Relaxed structures from a DFT study of interstitial Na at the single Shockley stacking fault (4,2) on (0001) in SiC (P63mc)

They can include metastable forms and reference structures, such as a clean host or a free molecule. Learned potentials proposed many of the starting structures, and made any amorphous part.

A guest at one site (C144NaSi144, charge +1), relaxed in r2SCAN:
289
Lattice="9.2357 -5.3322 0 0 10.6644 0 -1.5393 -0.8887 30.214" pbc="T T T"
Si 4.619 -2.667 0.003
Si 7.697 -2.667 0.003
Si 0.001 0 0.002
Si 3.079 -0.001 0.002
Si 6.158 0 0.002
Si 1.54 2.666 0.002
Si 4.619 2.666 0.002
Si 7.697 2.666 0.003
Si 0.001 5.332 0.003
Si 3.079 5.332 0.002
Si 6.158 5.332 0.003
Si 1.54 7.998 0.003
C 4.619 -2.667 1.894
C 7.697 -2.667 1.894
C 0.001 0 1.894
C 3.08 0 1.894
C 6.158 0 1.894
C 1.54 2.666 1.894
C 4.619 2.666 1.894
C 7.697 2.666 1.894
C 0.001 5.332 1.894
C 3.08 5.332 1.894
C 6.158 5.332 1.894
C 1.54 7.998 1.894
Si 6.158 -3.555 2.515
Si 1.54 -0.889 2.515
Si 4.619 -0.889 2.515
Si 7.697 -0.889 2.515
Si 0.001 1.777 2.515
Si 3.08 1.777 2.515
Si 6.158 1.777 2.515
Si 1.54 4.443 2.515
Si 4.619 4.443 2.515
Si 7.697 4.443 2.515
Si 0.001 7.109 2.515
Si 3.08 7.109 2.515
C 6.158 -3.555 4.403
C 1.54 -0.889 4.403
C 4.619 -0.889 4.403
C 7.698 -0.889 4.403
C 0.001 1.777 4.403
C 3.08 1.777 4.403
C 6.158 1.777 4.403
C 1.54 4.443 4.403
C 4.619 4.443 4.403
C 7.697 4.443 4.403
C 0.001 7.109 4.403
C 3.08 7.109 4.403
Si 7.697 -4.444 5.024
Si 3.08 -1.778 5.024
Si 6.158 -1.778 5.024
Si 1.54 0.888 5.024
Si 4.619 0.888 5.024
Si 7.697 0.888 5.024
Si 0.001 3.555 5.024
Si 3.079 3.555 5.024
Si 6.158 3.554 5.024
Si 1.54 6.221 5.024
Si 4.619 6.22 5.024
Si 0.001 8.887 5.024
C 7.697 -4.445 6.914
C 3.081 -1.778 6.914
C 6.159 -1.778 6.914
C 1.54 0.888 6.914
C 4.619 0.887 6.914
C 7.698 0.888 6.914
C 0.002 3.555 6.914
C 3.079 3.555 6.914
C 6.158 3.554 6.914
C 1.54 6.221 6.914
C 4.619 6.22 6.914
C 0 8.887 6.914
Si 4.62 -2.667 7.538
Si 7.699 -2.667 7.536
Si 0.001 0 7.537
Si 3.08 0 7.537
Si 6.159 -0.001 7.538
Si 1.541 2.666 7.537
Si 4.618 2.665 7.536
Si 7.697 2.665 7.538
Si 0.001 5.333 7.538
Si 3.08 5.333 7.538
Si 6.158 5.331 7.538
Si 1.541 8 7.536
C 4.622 -2.667 9.435
C 7.702 -2.669 9.432
C 0.001 0 9.435
C 3.08 0 9.435
C 6.16 -0.002 9.435
C 1.541 2.666 9.435
C 4.615 2.663 9.432
C 7.695 2.665 9.435
C 0.002 5.334 9.435
C 3.079 5.334 9.435
C 6.157 5.33 9.435
C 1.541 8.003 9.432
Si 7.697 -4.446 10.048
Si 3.082 -1.778 10.048
Si 6.165 -1.782 10.046
Si 4.62 0.886 10.048
Si 0.003 3.556 10.048
Si 3.078 3.556 10.048
Si 6.151 3.55 10.046
Si 1.541 6.229 10.046
Si -0.001 8.887 10.048
Si 1.541 0.888 10.052
Si 7.698 0.888 10.054
Si 4.619 6.22 10.054
C 7.695 -4.45 11.943
C 3.087 -1.777 11.943
C 6.175 -1.788 11.937
C 1.541 0.888 11.948
C 4.622 0.882 11.943
C 6.142 3.545 11.937
C 0.006 3.56 11.943
C 3.075 3.56 11.943
C 1.541 6.24 11.937
C -0.006 8.888 11.943
C 7.698 0.888 11.95
C 4.619 6.22 11.95
Si 4.642 -0.903 12.534
Si 7.674 4.43 12.534
Si 1.541 4.47 12.534
Si 6.161 -3.562 12.57
Si 1.541 -0.894 12.558
Si 7.705 -0.888 12.57
Si -0.003 1.78 12.558
Si 3.084 1.78 12.558
Si 6.156 1.77 12.57
Si 4.612 4.444 12.57
Si -0.003 7.115 12.57
Si 3.084 7.115 12.57
C 1.54 -0.913 14.448
C 4.716 -0.945 14.429
C -0.02 1.789 14.448
C 3.101 1.789 14.448
C 7.6 4.387 14.429
C 1.54 4.556 14.429
C 6.167 -3.572 14.468
C 7.716 -0.888 14.468
C 6.15 1.76 14.468
C 4.6 4.444 14.468
C -0.009 7.125 14.468
C 3.09 7.125 14.468
Si -0.177 -0.103 15.021
Si 3.258 -0.103 15.021
Si 1.54 2.871 15.021
Si 4.642 -2.698 15.103
Si 7.692 -2.664 15.102
Si 6.197 -0.004 15.103
Si 7.675 2.634 15.103
Si 4.624 2.669 15.102
Si 6.119 5.328 15.103
Si -0.015 5.367 15.103
Si 3.096 5.367 15.103
Si 1.54 7.992 15.102
Na 1.54 0.888 15.745
C 4.626 -2.671 16.989
C 7.701 -2.668 16.993
C -0.026 -0.016 17.013
C 3.107 -0.016 17.013
C 6.165 -0.005 16.989
C 1.54 2.697 17.013
C 4.615 2.664 16.993
C 7.69 2.662 16.989
C 0.001 5.34 16.989
C 3.079 5.34 16.989
C 6.151 5.328 16.989
C 1.54 8.002 16.993
Si 7.683 -4.446 17.639
Si 3.089 -1.789 17.639
Si 6.163 -1.781 17.632
Si 4.633 0.886 17.639
Si 7.697 0.888 17.633
Si -0.004 3.568 17.639
Si 3.085 3.568 17.639
Si 6.153 3.552 17.632
Si 1.54 6.226 17.632
Si 4.619 6.22 17.633
Si -0.008 8.875 17.639
Si 1.54 0.888 17.856
C 7.696 -4.444 19.531
C 3.08 -1.779 19.531
C 6.158 -1.778 19.522
C 4.62 0.889 19.531
C 7.697 0.888 19.522
C 0 3.556 19.531
C 3.08 3.556 19.531
C 6.158 3.554 19.522
C 1.54 6.221 19.522
C 4.619 6.22 19.522
C 0 8.885 19.531
C 1.54 0.888 19.645
Si 4.622 -2.669 20.158
Si 7.695 -2.665 20.161
Si -0.025 -0.015 20.194
Si 3.105 -0.015 20.194
Si 6.161 -0.002 20.158
Si 1.54 2.696 20.194
Si 4.621 2.667 20.161
Si 7.694 2.663 20.158
Si 0.001 5.336 20.158
Si 3.08 5.336 20.158
Si 6.154 5.33 20.158
Si 1.54 7.995 20.161
C 4.62 -2.667 22.039
C 7.697 -2.667 22.041
C 6.159 -0.002 22.039
C 4.619 2.666 22.041
C 7.695 2.665 22.039
C 0.001 5.334 22.039
C 3.079 5.334 22.039
C 6.156 5.33 22.039
C 1.54 7.998 22.041
C -0.006 -0.005 22.06
C 3.086 -0.005 22.06
C 1.54 2.674 22.06
Si 6.158 -3.557 22.677
Si 1.54 -0.893 22.685
Si 4.626 -0.893 22.686
Si 7.698 -0.889 22.677
Si -0.003 1.779 22.685
Si 3.083 1.779 22.685
Si 6.158 1.775 22.677
Si 4.617 4.444 22.677
Si 7.69 4.439 22.686
Si 1.54 4.451 22.686
Si -0.001 7.11 22.677
Si 3.08 7.11 22.677
C 6.158 -3.556 24.565
C 1.54 -0.89 24.569
C 4.621 -0.891 24.569
C 7.698 -0.889 24.565
C 0 1.777 24.569
C 3.08 1.777 24.569
C 6.157 1.776 24.565
C 1.54 4.446 24.569
C 4.617 4.443 24.565
C 7.694 4.441 24.569
C 0 7.11 24.565
C 3.08 7.11 24.565
Si 4.619 -2.668 25.194
Si 7.696 -2.666 25.194
Si -0.001 -0.001 25.195
Si 3.08 -0.001 25.195
Si 6.159 -0.001 25.194
Si 1.54 2.667 25.195
Si 4.619 2.666 25.194
Si 7.696 2.664 25.194
Si 0 5.333 25.194
Si 3.08 5.333 25.194
Si 6.156 5.332 25.194
Si 1.54 7.997 25.194
C 4.619 -2.667 27.076
C 7.697 -2.666 27.076
C 0 -0.001 27.076
C 3.08 -0.001 27.076
C 6.158 0 27.076
C 1.54 2.666 27.076
C 4.619 2.666 27.076
C 7.697 2.665 27.076
C 0 5.332 27.076
C 3.08 5.332 27.076
C 6.157 5.332 27.076
C 1.54 7.997 27.076
Si 7.697 -4.444 27.703
Si 3.079 -1.778 27.703
Si 6.158 -1.778 27.703
Si 1.54 0.888 27.703
Si 4.619 0.888 27.703
Si 7.697 0.888 27.704
Si 0 3.555 27.703
Si 3.08 3.555 27.703
Si 6.158 3.554 27.703
Si 1.54 6.22 27.703
Si 4.618 6.22 27.704
Si 0.001 8.886 27.703
C 7.697 -4.444 29.587
C 3.079 -1.778 29.587
C 6.158 -1.778 29.587
C 1.54 0.888 29.587
C 4.619 0.888 29.587
C 7.697 0.888 29.587
C 0.001 3.554 29.587
C 3.079 3.554 29.587
C 6.158 3.554 29.587
C 1.54 6.22 29.587
C 4.619 6.22 29.587
C 0.001 8.886 29.587

A guest at one site (C144NaSi144, charge +1), relaxed in r2SCAN:
289
Lattice="9.2357 -5.3322 0 0 10.6644 0 -1.5393 -0.8887 30.214" pbc="T T T"
Si 4.618 -2.661 0.008
Si 7.697 -2.666 0.009
Si 3.07 -0.011 0.016
Si 6.167 -0.011 0.016
Si 1.525 2.664 0.016
Si 7.711 2.664 0.016
Si 0.005 5.33 0.008
Si 3.074 5.346 0.016
Si 6.163 5.346 0.016
Si 9.231 5.33 0.008
Si 1.54 7.998 0.009
Si 4.618 2.666 0.233
C 4.618 -2.666 1.899
C 7.697 -2.666 1.899
C 0 0 1.899
C 3.078 -0.001 1.908
C 6.158 -0.001 1.908
C 1.538 2.667 1.908
C 7.698 2.667 1.908
C 0.001 5.332 1.899
C 3.078 5.334 1.908
C 6.158 5.334 1.908
C 1.54 7.998 1.899
C 4.618 2.666 2.022
Si 6.158 -3.551 2.535
Si 1.536 -0.891 2.535
Si 4.618 -0.891 2.538
Si 7.7 -0.891 2.535
Si -0.003 1.776 2.535
Si 1.537 4.445 2.538
Si 7.699 4.445 2.538
Si 0.004 7.108 2.535
Si 3.079 7.114 2.535
Si 3.053 1.763 2.571
Si 6.183 1.763 2.571
Si 4.618 4.474 2.571
C 6.157 -3.553 4.417
C 1.538 -0.889 4.417
C 4.618 -0.889 4.419
C 7.699 -0.889 4.417
C -0.001 1.776 4.417
C 3.072 1.773 4.438
C 6.165 1.774 4.438
C 1.54 4.444 4.419
C 7.697 4.444 4.419
C 4.618 4.452 4.438
C 0.002 7.108 4.417
C 3.079 7.112 4.417
Si 7.695 -4.443 5.05
Si 3.078 -1.776 5.05
Si 6.159 -1.776 5.05
Si 0.001 3.554 5.05
Si 1.541 6.222 5.05
Si 0 8.886 5.05
Si 1.532 0.885 5.058
Si 4.618 0.885 5.058
Si 7.704 0.885 5.058
Si 3.076 3.557 5.058
Si 6.161 3.557 5.058
Si 4.618 6.229 5.058
C 7.696 -4.443 6.931
C 3.078 -1.776 6.931
C 6.158 -1.776 6.931
C 1.537 0.887 6.936
C 4.618 0.888 6.936
C 7.7 0.887 6.936
C 0.001 3.554 6.931
C 3.078 3.555 6.936
C 6.158 3.555 6.936
C 1.541 6.221 6.931
C 4.618 6.225 6.936
C 0 8.886 6.931
Si 4.618 -2.663 7.568
Si 7.697 -2.666 7.566
Si -0.002 -0.001 7.568
Si 3.078 0 7.568
Si 6.159 0 7.568
Si 1.539 2.666 7.568
Si 4.618 2.666 7.568
Si 7.698 2.666 7.568
Si 0.003 5.331 7.568
Si 3.079 5.334 7.568
Si 6.157 5.334 7.568
Si 1.54 7.999 7.566
C 4.618 -2.665 9.455
C 7.697 -2.666 9.454
C -0.001 0 9.455
C 3.079 0 9.455
C 6.158 0 9.455
C 1.539 2.666 9.455
C 4.618 2.666 9.455
C 7.697 2.666 9.455
C 0.002 5.332 9.455
C 3.079 5.333 9.455
C 6.157 5.333 9.455
C 1.54 7.999 9.454
Si 7.697 -4.443 10.08
Si 3.079 -1.777 10.08
Si 6.158 -1.777 10.08
Si 1.539 0.889 10.08
Si 4.618 0.889 10.08
Si 7.697 0.889 10.08
Si 0 3.555 10.08
Si 3.079 3.555 10.08
Si 6.158 3.555 10.08
Si 1.54 6.221 10.08
Si 4.618 6.222 10.08
Si 0.001 8.887 10.08
C 7.697 -4.443 11.964
C 3.079 -1.777 11.964
C 6.158 -1.777 11.964
C 1.54 0.889 11.964
C 4.618 0.889 11.964
C 7.697 0.889 11.964
C 0 3.555 11.964
C 3.079 3.555 11.964
C 6.158 3.555 11.964
C 1.54 6.221 11.964
C 4.618 6.221 11.964
C 0.001 8.887 11.964
Si 6.158 -3.554 12.59
Si 1.54 -0.888 12.59
Si 4.618 -0.888 12.59
Si 7.697 -0.888 12.59
Si 0.001 1.778 12.59
Si 3.079 1.778 12.59
Si 6.158 1.778 12.589
Si 1.54 4.444 12.59
Si 4.618 4.444 12.589
Si 7.697 4.444 12.589
Si 0.001 7.11 12.59
Si 3.079 7.11 12.59
C 6.158 -3.554 14.476
C 1.54 -0.888 14.476
C 4.618 -0.888 14.476
C 7.697 -0.888 14.476
C 0.001 1.778 14.476
C 3.079 1.778 14.476
C 6.158 1.778 14.476
C 1.54 4.444 14.476
C 4.618 4.444 14.476
C 7.697 4.444 14.476
C 0.001 7.11 14.476
C 3.079 7.11 14.476
Si 4.618 -2.666 15.099
Si 7.697 -2.666 15.099
Si 0.001 0 15.099
Si 3.079 0 15.099
Si 6.158 0 15.099
Si 1.54 2.666 15.099
Si 4.618 2.666 15.099
Si 7.697 2.666 15.099
Si 0.001 5.332 15.099
Si 3.079 5.332 15.099
Si 6.158 5.332 15.099
Si 1.54 7.999 15.099
C 4.618 -2.666 16.987
C 7.697 -2.666 16.987
C 0.001 0 16.987
C 3.079 0 16.987
C 6.158 0 16.987
C 1.54 2.666 16.987
C 4.618 2.666 16.987
C 7.697 2.666 16.987
C 0.001 5.332 16.987
C 3.079 5.332 16.987
C 6.158 5.332 16.987
C 1.54 7.999 16.987
Si 7.697 -4.443 17.612
Si 3.079 -1.777 17.613
Si 6.158 -1.777 17.612
Si 1.54 0.889 17.613
Si 4.618 0.889 17.613
Si 7.697 0.889 17.612
Si 0.001 3.555 17.613
Si 3.079 3.555 17.613
Si 6.157 3.555 17.613
Si 1.54 6.221 17.612
Si 4.618 6.221 17.612
Si 0 8.887 17.612
C 7.697 -4.444 19.507
C 3.079 -1.777 19.508
C 6.158 -1.777 19.507
C 1.54 0.889 19.51
C 4.619 0.889 19.51
C 7.697 0.888 19.507
C 0.001 3.555 19.508
C 3.079 3.555 19.51
C 6.157 3.555 19.508
C 1.54 6.222 19.507
C 4.618 6.222 19.507
C 0 8.887 19.507
Si 4.619 -2.665 20.123
Si 7.697 -2.667 20.123
Si -0.001 0 20.124
Si 3.079 0 20.126
Si 6.159 0 20.124
Si 1.54 2.666 20.126
Si 4.618 2.666 20.126
Si 7.697 2.665 20.123
Si 0.001 5.333 20.123
Si 3.079 5.334 20.124
Si 6.157 5.333 20.123
Si 1.539 7.999 20.123
C 4.62 -2.665 22.014
C 7.697 -2.668 22.014
C -0.003 -0.002 22.016
C 3.079 0 22.019
C 6.161 -0.002 22.016
C 1.54 2.666 22.019
C 4.619 2.666 22.019
C 7.697 2.664 22.014
C 0.003 5.334 22.014
C 3.079 5.336 22.016
C 6.156 5.334 22.014
C 1.538 8 22.014
Si 6.158 -3.555 22.641
Si 1.538 -0.889 22.637
Si 4.621 -0.889 22.637
Si 7.704 -0.893 22.634
Si -0.001 1.776 22.637
Si 3.079 1.778 22.643
Si 6.159 1.776 22.637
Si 1.54 4.446 22.637
Si 4.618 4.446 22.637
Si 7.69 4.44 22.634
Si 0.001 7.11 22.641
Si 3.079 7.118 22.634
C 6.158 -3.555 24.543
C 1.532 -0.888 24.537
C 4.626 -0.888 24.537
C 7.714 -0.899 24.531
C -0.003 1.771 24.537
C 3.079 1.778 24.543
C 6.161 1.771 24.537
C 1.544 4.45 24.537
C 4.614 4.45 24.537
C 7.68 4.434 24.531
C 0 7.11 24.543
C 3.079 7.13 24.531
Si -0.023 -0.013 25.124
Si 3.079 -0.005 25.149
Si 6.181 -0.013 25.124
Si 1.535 2.669 25.149
Si 4.623 2.669 25.149
Si 3.079 5.359 25.124
Si 4.623 -2.661 25.161
Si 7.699 -2.673 25.161
Si 7.694 2.66 25.161
Si 0.007 5.333 25.161
Si 6.151 5.333 25.161
Si 1.535 8.004 25.161
C -0.097 -0.056 27.019
C 6.255 -0.056 27.019
C 3.079 -0.024 27.038
C 1.519 2.678 27.038
C 4.639 2.678 27.038
C 3.079 5.445 27.019
C 4.628 -2.65 27.058
C 7.705 -2.683 27.058
C 7.688 2.65 27.058
C 0.019 5.333 27.058
C 6.139 5.333 27.058
C 1.53 8.014 27.058
Si 1.361 0.786 27.612
Si 4.797 0.786 27.612
Si 3.079 3.761 27.612
Si 7.658 -4.447 27.694
Si 3.079 -1.783 27.692
Si 6.18 -1.809 27.694
Si 7.736 0.885 27.694
Si -0.005 3.558 27.692
Si 6.163 3.558 27.692
Si 1.523 6.257 27.694
Si 4.634 6.257 27.694
Si -0.022 8.855 27.694
Na 3.079 1.777 28.336
C 7.69 -4.448 29.58
C 3.079 -1.774 29.584
C 6.165 -1.781 29.58
C 1.512 0.873 29.604
C 4.645 0.873 29.604
C 7.704 0.885 29.58
C 0.004 3.553 29.584
C 3.079 3.586 29.604
C 6.154 3.553 29.584
C 1.54 6.229 29.58
C 4.618 6.229 29.58
C -0.007 8.883 29.58

A guest at one site (C144NaSi144, charge +1), relaxed in r2SCAN:
289
Lattice="9.2357 -5.3322 0 0 10.6644 0 -1.5393 -0.8887 30.214" pbc="T T T"
C 4.618 -2.666 1.889
C 7.697 -2.666 1.89
C 0 0 1.891
C 3.078 0 1.89
C 6.157 0 1.889
C 1.539 2.666 1.89
C 4.617 2.666 1.889
C 7.696 2.666 1.89
C 0 5.332 1.889
C 3.079 5.332 1.889
C 6.157 5.332 1.89
C 1.539 7.998 1.89
Si 6.157 -3.555 2.509
Si 1.539 -0.889 2.509
Si 4.618 -0.889 2.508
Si 7.697 -0.889 2.508
Si 0 1.777 2.509
Si 3.078 1.777 2.509
Si 6.157 1.777 2.508
Si 1.539 4.444 2.508
Si 4.618 4.443 2.508
Si 7.696 4.443 2.509
Si 0 7.11 2.509
Si 3.079 7.11 2.508
C 6.157 -3.555 4.399
C 1.54 -0.889 4.401
C 4.618 -0.889 4.398
C 7.697 -0.888 4.398
C 0 1.778 4.401
C 3.078 1.777 4.399
C 6.157 1.777 4.398
C 1.539 4.444 4.398
C 4.617 4.443 4.398
C 7.696 4.443 4.401
C 0 7.11 4.399
C 3.079 7.109 4.398
Si 7.696 -4.444 5.019
Si 3.08 -1.778 5.017
Si 6.158 -1.777 5.016
Si 1.539 0.889 5.019
Si 4.618 0.888 5.016
Si 7.696 0.889 5.016
Si 0 3.556 5.017
Si 3.078 3.555 5.016
Si 6.156 3.554 5.017
Si 1.54 6.221 5.016
Si 4.618 6.22 5.016
Si 0 8.887 5.019
C 7.696 -4.443 6.913
C 3.082 -1.779 6.91
C 6.159 -1.776 6.908
C 1.54 0.889 6.913
C 4.618 0.886 6.908
C 7.694 0.89 6.908
C 0 3.559 6.91
C 3.077 3.556 6.908
C 6.154 3.553 6.91
C 1.541 6.222 6.908
C 4.618 6.218 6.908
C 0 8.887 6.913
Si 4.625 -2.67 7.528
Si 7.697 -2.664 7.531
Si 0 0 7.536
Si 3.08 -0.002 7.531
Si 6.157 0 7.534
Si 1.539 2.668 7.531
Si 4.611 2.662 7.528
Si 7.694 2.666 7.531
Si 0 5.34 7.528
Si 3.079 5.332 7.534
Si 6.156 5.33 7.531
Si 1.542 7.998 7.531
C 4.635 -2.676 9.424
C 7.701 -2.66 9.431
C 0 0 9.437
C 3.082 -0.007 9.431
C 6.157 0 9.436
C 1.535 2.672 9.431
C 4.601 2.656 9.424
C 7.689 2.667 9.431
C 3.079 5.332 9.436
C 6.154 5.325 9.431
C 0 5.352 9.424
C 1.547 7.999 9.431
Si 7.692 -4.441 10.043
Si 3.102 -1.791 10.017
Si 1.544 0.891 10.043
Si 6.134 3.541 10.017
Si 0 3.582 10.017
Si 0 8.882 10.043
Si 6.164 -1.776 10.054
Si 4.616 0.882 10.054
Si 7.692 0.894 10.054
Si 3.072 3.556 10.054
Si 1.544 6.226 10.054
Si 4.62 6.214 10.054
C 7.675 -4.431 11.932
C 3.176 -1.834 11.912
C 1.561 0.901 11.932
C 6.059 3.498 11.912
C 0 3.668 11.912
C 0 8.862 11.932
C 6.176 -1.776 11.952
C 4.61 0.872 11.952
C 7.686 0.904 11.952
C 3.06 3.556 11.952
C 1.55 6.236 11.952
C 4.626 6.204 11.952
Si 1.718 -0.992 12.507
Si 0 1.984 12.507
Si 7.517 4.34 12.507
Si 6.151 -3.552 12.586
Si 4.657 -0.892 12.588
Si 7.68 -0.853 12.588
Si 6.135 1.746 12.588
Si 3.084 1.781 12.585
Si 4.579 4.44 12.588
Si 1.556 4.479 12.588
Si 0 7.103 12.585
Si 3.101 7.078 12.588
Na 0 0 13.227
C 6.159 -3.556 14.477
C 1.566 -0.904 14.5
C 4.624 -0.892 14.475
C 7.696 -0.882 14.475
C 0 1.808 14.5
C 3.077 1.776 14.477
C 6.151 1.774 14.475
C 4.611 4.44 14.475
C 7.67 4.428 14.5
C 1.54 4.451 14.475
C 0 7.112 14.477
C 3.085 7.106 14.475
Si 4.621 -2.668 15.112
Si 7.689 -2.654 15.12
Si 3.093 0.001 15.12
Si 6.157 0 15.113
Si 1.547 2.678 15.12
Si 4.615 2.664 15.112
Si 7.69 2.653 15.12
Si 0 5.336 15.112
Si 3.078 5.332 15.113
Si 6.143 5.333 15.12
Si 1.546 7.986 15.12
Si 0 0 15.335
C 4.616 -2.665 16.997
C 7.693 -2.666 17.006
C 3.08 0.002 17.006
C 6.157 0 16.997
C 1.542 2.667 17.006
C 4.619 2.667 16.997
C 7.697 2.663 17.006
C 0 5.33 16.997
C 3.078 5.332 16.997
C 6.155 5.335 17.006
C 1.538 7.995 17.006
C 0 0 17.12
Si 3.079 -1.778 17.641
Si 6.153 -1.775 17.64
Si 4.622 0.891 17.64
Si 7.696 0.884 17.64
Si 0 3.556 17.641
Si 3.082 3.557 17.64
Si 6.156 3.554 17.641
Si 1.539 6.216 17.64
Si 4.613 6.223 17.64
Si 7.67 -4.429 17.675
Si 1.565 0.904 17.675
Si 0 8.857 17.675
C 7.689 -4.44 19.547
C 3.078 -1.777 19.529
C 6.155 -1.776 19.527
C 1.546 0.893 19.547
C 4.62 0.89 19.527
C 7.696 0.887 19.527
C 0 3.554 19.529
C 3.08 3.556 19.528
C 6.158 3.555 19.529
C 1.539 6.219 19.527
C 4.616 6.222 19.527
C 0 8.879 19.547
Si 4.617 -2.666 20.158
Si 7.694 -2.661 20.165
Si 0 0 20.166
Si 3.084 -0.001 20.165
Si 6.157 0 20.158
Si 1.541 2.672 20.165
Si 4.618 2.666 20.158
Si 7.693 2.662 20.165
Si 0 5.332 20.158
Si 3.078 5.332 20.158
Si 6.151 5.331 20.165
Si 1.543 7.994 20.165
C 4.618 -2.666 22.039
C 7.696 -2.664 22.043
C 0 0 22.043
C 3.08 -0.001 22.043
C 6.157 0 22.039
C 1.539 2.668 22.043
C 4.617 2.666 22.039
C 7.694 2.665 22.043
C 0 5.333 22.039
C 3.078 5.332 22.039
C 6.155 5.331 22.043
C 1.541 7.997 22.043
Si 6.157 -3.555 22.675
Si 1.54 -0.889 22.676
Si 4.619 -0.89 22.676
Si 7.696 -0.887 22.676
Si 0 1.779 22.676
Si 3.079 1.778 22.675
Si 6.156 1.777 22.676
Si 1.539 4.445 22.676
Si 4.616 4.443 22.676
Si 7.695 4.443 22.676
Si 0 7.109 22.675
Si 3.08 7.109 22.676
C 6.157 -3.555 24.563
C 1.539 -0.889 24.563
C 4.618 -0.889 24.563
C 7.696 -0.888 24.563
C 0 1.778 24.563
C 3.078 1.777 24.563
C 6.156 1.777 24.563
C 1.539 4.444 24.563
C 4.617 4.443 24.563
C 7.696 4.443 24.563
C 0 7.11 24.563
C 3.079 7.109 24.563
Si 4.618 -2.666 25.189
Si 7.696 -2.666 25.188
Si 0 0 25.188
Si 3.079 0 25.188
Si 6.157 0 25.189
Si 1.539 2.666 25.188
Si 4.617 2.666 25.189
Si 7.696 2.666 25.188
Si 0 5.333 25.189
Si 3.078 5.332 25.189
Si 6.157 5.332 25.188
Si 1.539 7.998 25.188
C 4.618 -2.666 27.072
C 7.696 -2.666 27.072
C 0 0 27.072
C 3.079 0 27.072
C 6.157 0 27.072
C 1.539 2.666 27.072
C 4.618 2.666 27.072
C 7.696 2.666 27.072
C 0 5.332 27.072
C 3.078 5.332 27.072
C 6.157 5.332 27.072
C 1.539 7.998 27.072
Si 7.696 -4.444 27.697
Si 3.078 -1.777 27.697
Si 6.157 -1.778 27.697
Si 1.539 0.889 27.697
Si 4.618 0.889 27.697
Si 7.696 0.889 27.697
Si 0 3.555 27.697
Si 3.078 3.555 27.697
Si 6.157 3.555 27.697
Si 1.539 6.221 27.697
Si 4.618 6.221 27.697
Si 0 8.887 27.697
C 7.696 -4.444 29.583
C 3.078 -1.777 29.583
C 6.157 -1.778 29.583
C 1.539 0.889 29.583
C 4.618 0.889 29.583
C 7.696 0.889 29.583
C 0 3.555 29.583
C 3.079 3.555 29.583
C 6.157 3.555 29.583
C 1.539 6.221 29.583
C 4.618 6.221 29.583
C 0 8.887 29.583
Si 3.079 -3.555 30.21
Si 6.157 -3.555 30.21
Si -1.539 -0.889 30.211
Si 1.539 -0.889 30.21
Si 4.618 -0.889 30.21
Si 0 1.777 30.21
Si 3.078 1.777 30.21
Si 6.157 1.777 30.211
Si -1.539 4.444 30.21
Si 1.539 4.443 30.21
Si 4.618 4.443 30.211
Si 0 7.11 30.21
